Relaxed surfaces of TaNb6Sb (Pm-3)

Miller indices refer to the conventional cell with roughly a = 5.2 Å. A slab's termination, or an adsorbate's site, needn't be the most stable one. Unless it was free, the lattice is the bulk crystal's, which may come from another functional.

A (100) slab (18 Nb, 3 Sb and 3 Ta atoms), relaxed in PBEsol with the first 8 atoms held:
24
Lattice="5.2358 0 0 0 5.2358 0 0 0 29.2685" pbc="T T F"
Nb 1.279 0 12.686
Nb 3.957 0 12.686
Sb 2.618 2.618 12.686
Nb 0 2.618 14.025
Ta 0 0 15.304
Nb 2.618 1.279 15.304
Nb 2.618 3.957 15.304
Nb 0 2.618 16.583
Sb 2.618 2.618 7.367
Nb 1.299 0 7.683
Nb 3.937 0 7.683
Nb 0 2.618 8.657
Ta 0 0 10.116
Nb 2.618 1.29 10.076
Nb 2.618 3.946 10.076
Nb 0 2.618 11.334
Nb 1.275 0 17.943
Nb 3.961 0 17.943
Sb 2.618 2.618 17.881
Nb 0 2.618 19.255
Nb 2.618 1.307 20.43
Nb 2.618 3.929 20.43
Ta 0 0 20.726
Nb 0 2.618 21.69

A (201) slab (60 Nb, 10 Sb and 10 Ta atoms), relaxed in PBEsol:
80
Lattice="5.2358 0 0 0 23.4153 0 0 0 26.6076" pbc="T T F"
Sb 2.618 1.189 7.531
Nb 2.618 8.224 8.185
Nb 2.618 19.883 8.203
Nb 0 0.702 8.608
Ta 0 9.377 8.603
Ta 0 21.126 8.609
Nb 0 6.752 8.689
Nb 0 12.33 8.704
Nb 0 18.436 8.693
Nb 1.278 3.457 8.8
Nb 3.957 3.457 8.8
Nb 1.255 15.108 8.811
Nb 3.981 15.108 8.811
Nb 2.618 22.169 9.216
Nb 2.618 10.405 9.305
Sb 2.618 5.881 9.773
Sb 2.618 17.514 9.755
Nb 2.618 12.871 10.177
Nb 2.618 1.134 10.437
Nb 0 11.119 10.903
Nb 0 22.814 10.882
Ta 0 2.321 11.006
Nb 0 5.315 10.964
Nb 1.297 8.208 11.001
Nb 3.939 8.208 11.001
Ta 0 14.017 11.023
Nb 0 17.003 10.961
Nb 1.293 19.867 10.963
Nb 3.943 19.867 10.963
Nb 2.618 3.49 11.515
Nb 2.618 15.182 11.522
Sb 2.618 10.57 12.172
Sb 2.618 22.194 12.156
Nb 2.618 5.886 12.724
Nb 2.618 17.605 12.699
Nb 1.291 1.137 13.286
Nb 3.945 1.137 13.286
Nb 0 4.121 13.281
Ta 0 7.025 13.304
Nb 0 9.928 13.327
Nb 1.291 12.912 13.322
Nb 3.945 12.912 13.322
Nb 0 15.851 13.284
Ta 0 18.732 13.304
Nb 0 21.613 13.324
Nb 2.618 8.163 13.883
Nb 2.618 19.859 13.909
Sb 2.618 3.479 14.435
Sb 2.618 15.27 14.452
Nb 2.618 10.559 15.092
Nb 2.618 22.283 15.085
Ta 0 0.032 15.585
Nb 1.297 5.841 15.606
Nb 3.939 5.841 15.606
Nb 0 8.734 15.643
Ta 0 11.728 15.601
Nb 1.293 17.597 15.644
Nb 3.943 17.597 15.644
Nb 0 20.462 15.647
Nb 0 2.93 15.705
Nb 0 14.651 15.726
Nb 2.618 12.915 16.171
Nb 2.618 1.178 16.431
Sb 2.618 8.168 16.835
Sb 2.618 19.951 16.853
Nb 2.618 3.644 17.302
Nb 2.618 15.295 17.392
Nb 1.278 10.592 17.807
Nb 3.957 10.592 17.807
Nb 1.255 22.356 17.797
Nb 3.981 22.356 17.797
Nb 0 1.719 17.904
Nb 0 7.297 17.919
Nb 0 19.029 17.915
Ta 0 4.672 18.005
Nb 0 13.347 18
Ta 0 16.338 17.999
Nb 2.618 5.825 18.423
Nb 2.618 17.582 18.404
Sb 2.618 12.861 19.077

A (210) slab (60 Nb, 10 Sb and 10 Ta atoms), relaxed in PBEsol:
80
Lattice="10.4716 0 0 0 11.7076 0 0 0 26.6076" pbc="T T F"
Ta 0 0.07 7.689
Nb 0 4.935 8.286
Nb 5.236 4.869 8.31
Sb 2.599 3.497 8.454
Sb 7.872 3.497 8.454
Nb 2.454 0.468 8.648
Nb 8.018 0.468 8.648
Nb 2.625 6.45 8.661
Nb 7.847 6.45 8.661
Nb 1.323 9.415 8.814
Nb 3.892 9.383 8.789
Nb 6.579 9.383 8.789
Nb 9.148 9.415 8.814
Nb 0 2.389 9.242
Nb 5.236 2.464 9.282
Ta 0 7.083 9.736
Ta 5.236 7.076 9.762
Nb 5.236 0.049 10.211
Nb 0 0.042 10.462
Nb 2.589 1.792 10.914
Nb 7.882 1.792 10.914
Nb 1.285 4.697 10.909
Nb 3.934 4.697 10.922
Nb 6.538 4.697 10.922
Nb 9.186 4.697 10.909
Nb 2.618 7.603 10.951
Nb 7.854 7.603 10.951
Sb 2.617 10.57 11.055
Sb 7.854 10.57 11.055
Nb 5.236 9.362 11.542
Nb 0 9.332 11.615
Ta 5.236 2.345 12.067
Ta 0 2.365 12.137
Nb 0 7.033 12.728
Nb 5.236 7.042 12.727
Nb 2.61 2.942 13.23
Nb 7.862 2.942 13.23
Nb 1.262 0.001 13.335
Nb 3.973 -0.001 13.273
Nb 6.498 -0.001 13.273
Nb 9.209 0.001 13.335
Sb 2.618 5.854 13.304
Sb 7.854 5.854 13.304
Nb 2.626 8.766 13.378
Nb 7.845 8.766 13.378
Nb 0 4.666 13.881
Nb 5.236 4.675 13.88
Ta 5.236 9.343 14.471
Ta 0 9.363 14.54
Nb 5.236 2.375 14.992
Nb 0 2.345 15.065
Sb 2.619 1.137 15.552
Sb 7.853 1.137 15.552
Nb 2.618 4.105 15.656
Nb 7.854 4.105 15.656
Nb 1.302 7.011 15.686
Nb 3.95 7.011 15.699
Nb 6.521 7.011 15.699
Nb 9.17 7.011 15.686
Nb 2.647 9.916 15.693
Nb 7.825 9.916 15.693
Nb 5.236 11.665 16.146
Nb 0 11.659 16.396
Ta 0 4.631 16.846
Ta 5.236 4.624 16.872
Nb 0 9.243 17.326
Nb 5.236 9.319 17.366
Nb 1.343 2.325 17.818
Nb 3.913 2.293 17.793
Nb 6.559 2.293 17.793
Nb 9.128 2.325 17.818
Nb 2.611 5.258 17.947
Nb 7.86 5.258 17.947
Nb 2.782 11.24 17.959
Nb 7.69 11.24 17.959
Sb 2.636 8.211 18.154
Sb 7.835 8.211 18.154
Nb 0 6.839 18.298
Nb 5.236 6.773 18.322
Ta 5.236 11.638 18.918

A (211) slab (30 Nb, 5 Sb and 5 Ta atoms), relaxed in PBEsol:
40
Lattice="7.4046 0 0 0 9.0687 0 0 0 24.5433" pbc="T T F"
Nb 6.288 6.798 7.688
Nb 1.038 2.441 7.756
Sb 3.818 1.476 7.886
Nb 5.684 3.763 8.024
Ta 3.755 5.973 8.03
Nb 1.951 8.134 8.134
Nb 6.646 0.829 8.568
Nb 0.829 5.333 8.643
Nb 2.774 3.807 9.544
Nb 4.674 8.331 9.577
Nb 1.921 0.746 10.077
Nb 5.533 5.298 10.104
Ta 7.395 3.045 10.163
Sb 0.005 7.573 10.215
Nb 4.646 2.258 10.65
Nb 2.795 6.829 10.658
Nb 6.448 0.76 11.682
Nb 0.914 5.278 11.753
Nb 1.896 2.245 12.202
Ta 3.702 0 12.272
Sb 3.702 4.534 12.272
Nb 5.508 6.824 12.342
Nb 6.49 3.79 12.79
Nb 0.957 8.308 12.862
Nb 4.61 2.24 13.885
Nb 2.758 6.811 13.893
Sb 7.4 1.496 14.329
Nb 1.871 3.771 14.439
Ta 0.01 6.024 14.38
Nb 5.484 8.323 14.466
Nb 2.731 0.738 14.966
Nb 4.631 5.262 14.999
Nb 6.576 3.736 15.901
Nb 0.758 8.239 15.975
Nb 5.454 0.934 16.41
Ta 3.649 3.095 16.514
Nb 1.721 5.306 16.519
Sb 3.587 7.593 16.657
Nb 6.366 6.628 16.787
Nb 1.117 2.271 16.855
